Relaxed crystal structures

Y5Ga3 (P63/mcm), relaxed in r2SCAN+rVV10:
{"group": "P6_3/mcm", "cell": {"a": 8.594, "c": 6.561}, "sites": [["Y", "4d", "1/3", "2/3", 0], ["Y", "6g", 0.2538, 0, 0.25], ["Ga", "6g", 0.6065, 0, 0.25]]}

Ti5Ga3 (P63/mcm), relaxed in r2SCAN+rVV10:
{"group": "P6_3/mcm", "cell": {"a": 7.552, "c": 5.285}, "sites": [["Ti", "4d", "1/3", "2/3", 0], ["Ti", "6g", 0.2388, 0, 0.25], ["Ga", "6g", 0.6056, 0, 0.25]]}

La5Bi3 (P63/mcm), relaxed in r2SCAN+rVV10:
{"group": "P6_3/mcm", "cell": {"a": 9.688, "c": 6.7}, "sites": [["La", "4d", "1/3", "2/3", 0], ["La", "6g", 0.2522, 0, 0.25], ["Bi", "6g", 0.6156, 0, 0.25]]}

La5Bi3 (P63/mcm), relaxed in PBEsol:
{"group": "P6_3/mcm", "cell": {"a": 9.612, "c": 6.6}, "sites": [["La", "4d", "1/3", "2/3", 0], ["La", "6g", 0.2537, 0, 0.25], ["Bi", "6g", 0.6155, 0, 0.25]]}

Mn5Ge3 (P63/mcm), relaxed in r2SCAN+rVV10:
{"group": "P6_3/mcm", "cell": {"a": 7.157, "c": 4.975}, "sites": [["Mn", "4d", "1/3", "2/3", 0], ["Mn", "6g", 0.2411, 0, 0.25], ["Ge", "6g", 0.6047, 0, 0.25]]}

Y5Sb3 (P63/mcm), relaxed in r2SCAN+rVV10:
{"group": "P6_3/mcm", "cell": {"a": 8.953, "c": 6.298}, "sites": [["Y", "4d", "1/3", "2/3", 0], ["Y", "6g", 0.2485, 0, 0.25], ["Sb", "6g", 0.6125, 0, 0.25]]}

Y5Sn3 (P63/mcm), relaxed in r2SCAN+rVV10:
{"group": "P6_3/mcm", "cell": {"a": 8.929, "c": 6.558}, "sites": [["Y", "4d", "1/3", "2/3", 0], ["Y", "6g", 0.2398, 0, 0.25], ["Sn", "6g", 0.6057, 0, 0.25]]}

Ti5Sb3 (P63/mcm), relaxed in r2SCAN+rVV10:
{"group": "P6_3/mcm", "cell": {"a": 8.014, "c": 5.404}, "sites": [["Ti", "4d", "1/3", "2/3", 0], ["Ti", "6g", 0.2557, 0, 0.25], ["Sb", "6g", 0.6156, 0, 0.25]]}

Y5In3 (P63/mcm), relaxed in r2SCAN+rVV10:
{"group": "P6_3/mcm", "cell": {"a": 9.026, "c": 6.588}, "sites": [["Y", "4d", "1/3", "2/3", 0], ["Y", "6g", 0.2391, 0, 0.25], ["In", "6g", 0.5989, 0, 0.25]]}
